Relaxed crystal structures

Nb15SnC8 (Cm), relaxed in r2SCAN:
{"group": "Cm", "cell": {"a": 10.013, "b": 12.553, "c": 7.39, "beta": 132.64}, "sites": [["Nb", "2a", 0, 0, 0], ["Nb", "2a", 0.085, 0, 0.6703], ["Nb", "2a", 0.5007, 0, 0.0051], ["Nb", "4b", 0.0057, 0.2533, 0.0072], ["Nb", "4b", 0.088, 0.2516, 0.6722], ["Nb", "4b", 0.2448, 0.128, 0.4983], ["Nb", "4b", 0.2543, 0.377, 0.5102], ["Nb", "4b", 0.3357, 0.3758, 0.1655], ["Nb", "4b", 0.3387, 0.124, 0.1741], ["Sn", "2a", 0.5518, 0, 0.6681], ["C", "2a", 0.0425, 0, 0.3365], ["C", "2a", 0.5432, 0, 0.3283], ["C", "4b", 0.0434, 0.2516, 0.3382], ["C", "4b", 0.2921, 0.1242, 0.8361], ["C", "4b", 0.3038, 0.3697, 0.8445]]}

Nb15PtC8 (Cm), relaxed in r2SCAN:
{"group": "Cm", "cell": {"a": 9.883, "b": 12.517, "c": 7.334, "beta": 132.29}, "sites": [["Nb", "2a", 0, 0, 0], ["Nb", "2a", 0.0904, 0, 0.6746], ["Nb", "2a", 0.5033, 0, 0.9939], ["Nb", "4b", 0.0115, 0.2513, 0.0126], ["Nb", "4b", 0.0919, 0.2523, 0.6769], ["Nb", "4b", 0.2564, 0.1242, 0.5057], ["Nb", "4b", 0.2563, 0.3768, 0.5105], ["Nb", "4b", 0.3389, 0.375, 0.1701], ["Nb", "4b", 0.3425, 0.1229, 0.1786], ["Pt", "2a", 0.5801, 0, 0.674], ["C", "2a", 0.0451, 0, 0.3364], ["C", "2a", 0.5483, 0, 0.3281], ["C", "4b", 0.0483, 0.2507, 0.3422], ["C", "4b", 0.2982, 0.1258, 0.8416], ["C", "4b", 0.3033, 0.3709, 0.8451]]}

CaNb15C8 (Cm), relaxed in r2SCAN:
{"group": "Cm", "cell": {"a": 10.03, "b": 12.561, "c": 7.344, "beta": 131.66}, "sites": [["Ca", "2a", 0, 0, 0], ["Nb", "2a", 0.0736, 0, 0.6745], ["Nb", "2a", 0.4836, 0, 0.0025], ["Nb", "2a", 0.5731, 0, 0.6793], ["Nb", "4b", 0.0692, 0.2452, 0.6801], ["Nb", "4b", 0.2307, 0.3742, 0.5013], ["Nb", "4b", 0.2333, 0.1254, 0.5016], ["Nb", "4b", 0.3203, 0.3767, 0.1717], ["Nb", "4b", 0.3321, 0.1296, 0.1881], ["Nb", "4b", 0.4801, 0.2498, 0.9974], ["C", "2a", 0.0309, 0, 0.3547], ["C", "2a", 0.5305, 0, 0.3415], ["C", "4b", 0.0282, 0.2484, 0.3395], ["C", "4b", 0.2673, 0.3689, 0.8316], ["C", "4b", 0.2799, 0.1242, 0.8416]]}

YNb15C8 (Cm), no spin, relaxed in r2SCAN:
{"group": "Cm", "cell": {"a": 10.046, "b": 12.59, "c": 7.387, "beta": 132.06}, "sites": [["Y", "2a", -0.0007, 0, 0.0024], ["Nb", "2a", 0.0727, 0, 0.6707], ["Nb", "2a", 0.4851, 0, 0.005], ["Nb", "2a", 0.5694, 0, 0.6748], ["Nb", "4b", 0.0691, 0.2456, 0.6789], ["Nb", "4b", 0.2315, 0.3745, 0.5024], ["Nb", "4b", 0.2354, 0.1261, 0.5058], ["Nb", "4b", 0.3191, 0.3761, 0.1714], ["Nb", "4b", 0.3305, 0.1291, 0.1845], ["Nb", "4b", 0.4824, 0.2487, 1.0017], ["C", "2a", 0.0308, 0, 0.3513], ["C", "2a", 0.5295, 0, 0.3405], ["C", "4b", 0.0283, 0.2487, 0.3404], ["C", "4b", 0.2685, 0.3697, 0.8328], ["C", "4b", 0.2801, 0.1239, 0.8419]]}

Nb15IrC8 (Cm), relaxed in r2SCAN:
{"group": "Cm", "cell": {"a": 9.845, "b": 12.515, "c": 7.32, "beta": 132.23}, "sites": [["Nb", "2a", 0, 0, 0], ["Nb", "2a", 0.0902, 0, 0.674], ["Nb", "2a", 0.5069, 0, 0.9993], ["Nb", "4b", 0.0088, 0.2499, 0.0101], ["Nb", "4b", 0.0897, 0.252, 0.6744], ["Nb", "4b", 0.2556, 0.3759, 0.5082], ["Nb", "4b", 0.2579, 0.124, 0.5062], ["Nb", "4b", 0.3376, 0.3754, 0.1693], ["Nb", "4b", 0.3415, 0.1234, 0.1774], ["Ir", "2a", 0.5916, 0, 0.6726], ["C", "2a", 0.0461, 0, 0.3365], ["C", "2a", 0.5469, 0, 0.3329], ["C", "4b", 0.048, 0.2502, 0.3414], ["C", "4b", 0.2987, 0.1257, 0.841], ["C", "4b", 0.2991, 0.3728, 0.8416]]}

Nb15C8As (Cm), relaxed in r2SCAN:
{"group": "Cm", "cell": {"a": 10.14, "b": 12.469, "c": 7.374, "beta": 132.89}, "sites": [["Nb", "2a", 0, 0, 0], ["Nb", "2a", 0.0866, 0, 0.6764], ["Nb", "2a", 0.4963, 0, 0.9965], ["Nb", "4b", 0.0087, 0.2536, 0.0108], ["Nb", "4b", 0.0942, 0.2557, 0.6796], ["Nb", "4b", 0.2389, 0.128, 0.4989], ["Nb", "4b", 0.2574, 0.3773, 0.5098], ["Nb", "4b", 0.3362, 0.3752, 0.1618], ["Nb", "4b", 0.3462, 0.1214, 0.1844], ["C", "2a", 0.0394, 0, 0.3365], ["C", "2a", 0.5554, 0, 0.3328], ["C", "4b", 0.043, 0.2534, 0.3395], ["C", "4b", 0.2916, 0.125, 0.8389], ["C", "4b", 0.3094, 0.3705, 0.8462], ["As", "2a", 0.4954, 0, 0.6333]]}

Nb15C8Sb (Cm), relaxed in r2SCAN:
{"group": "Cm", "cell": {"a": 10.088, "b": 12.516, "c": 7.402, "beta": 132.9}, "sites": [["Nb", "2a", 0, 0, 0], ["Nb", "2a", 0.0818, 0, 0.6692], ["Nb", "2a", 0.4945, 0, 0.0032], ["Nb", "4b", 0.003, 0.2535, 0.0057], ["Nb", "4b", 0.087, 0.2526, 0.6713], ["Nb", "4b", 0.2387, 0.1281, 0.4967], ["Nb", "4b", 0.2533, 0.3768, 0.507], ["Nb", "4b", 0.3327, 0.3759, 0.1605], ["Nb", "4b", 0.3367, 0.1238, 0.1732], ["C", "2a", 0.0385, 0, 0.334], ["C", "2a", 0.5442, 0, 0.3329], ["C", "4b", 0.0399, 0.2521, 0.3354], ["C", "4b", 0.2881, 0.1245, 0.8345], ["C", "4b", 0.3021, 0.3711, 0.8409], ["Sb", "2a", 0.5323, 0, 0.6618]]}

SrNb15C8 (Cm), relaxed in r2SCAN:
{"group": "Cm", "cell": {"a": 10.039, "b": 12.628, "c": 7.365, "beta": 131.57}, "sites": [["Sr", "2a", 0, 0, 0], ["Nb", "2a", 0.0606, 0, 0.6714], ["Nb", "2a", 0.4702, 0, 0.0063], ["Nb", "2a", 0.5589, 0, 0.6785], ["Nb", "4b", 0.0561, 0.2444, 0.6833], ["Nb", "4b", 0.2151, 0.3729, 0.4998], ["Nb", "4b", 0.2221, 0.1263, 0.5084], ["Nb", "4b", 0.3068, 0.3773, 0.1718], ["Nb", "4b", 0.323, 0.1328, 0.1949], ["Nb", "4b", 0.4661, 0.2481, 0.9984], ["C", "2a", 0.0184, 0, 0.356], ["C", "2a", 0.5166, 0, 0.3424], ["C", "4b", 0.0159, 0.247, 0.3424], ["C", "4b", 0.2532, 0.3683, 0.8319], ["C", "4b", 0.267, 0.1237, 0.8455]]}

MgNb15C8 (Cm), no spin, relaxed in r2SCAN:
{"group": "Cm", "cell": {"a": 9.969, "b": 12.511, "c": 7.335, "beta": 132.09}, "sites": [["Mg", "2a", -0.0087, 0, 0.005], ["Nb", "2a", 0.0728, 0, 0.6798], ["Nb", "2a", 0.4851, 0, 0.0039], ["Nb", "2a", 0.575, 0, 0.6803], ["Nb", "4b", 0.0682, 0.2473, 0.6745], ["Nb", "4b", 0.2354, 0.3754, 0.5082], ["Nb", "4b", 0.2324, 0.1236, 0.4989], ["Nb", "4b", 0.3205, 0.3769, 0.1706], ["Nb", "4b", 0.3249, 0.1265, 0.1806], ["Nb", "4b", 0.4831, 0.252, 1.0013], ["C", "2a", 0.0288, 0, 0.3514], ["C", "2a", 0.531, 0, 0.3424], ["C", "4b", 0.0281, 0.2493, 0.3385], ["C", "4b", 0.2711, 0.3705, 0.8344], ["C", "4b", 0.2792, 0.1251, 0.8399]]}

Nb15IrC8 (Cm), relaxed in PBEsol:
{"group": "Cm", "cell": {"a": 9.773, "b": 12.426, "c": 7.269, "beta": 132.24}, "sites": [["Nb", "2a", 0, 0, 0], ["Nb", "2a", 0.0904, 0, 0.6741], ["Nb", "2a", 0.5071, 0, 0.0008], ["Nb", "4b", 0.0089, 0.2503, 0.0109], ["Nb", "4b", 0.0914, 0.2518, 0.6744], ["Nb", "4b", 0.2557, 0.3761, 0.5071], ["Nb", "4b", 0.2597, 0.1242, 0.5085], ["Nb", "4b", 0.3388, 0.3755, 0.1699], ["Nb", "4b", 0.3425, 0.1236, 0.1772], ["Ir", "2a", 0.5862, 0, 0.6726], ["C", "2a", 0.2938, 0, 0.3339], ["C", "2a", 0.7974, 0, 0.3373], ["C", "4b", 0.0494, 0.1258, 0.8414], ["C", "4b", 0.0495, 0.3731, 0.8416], ["C", "4b", 0.3006, 0.25, 0.3419]]}
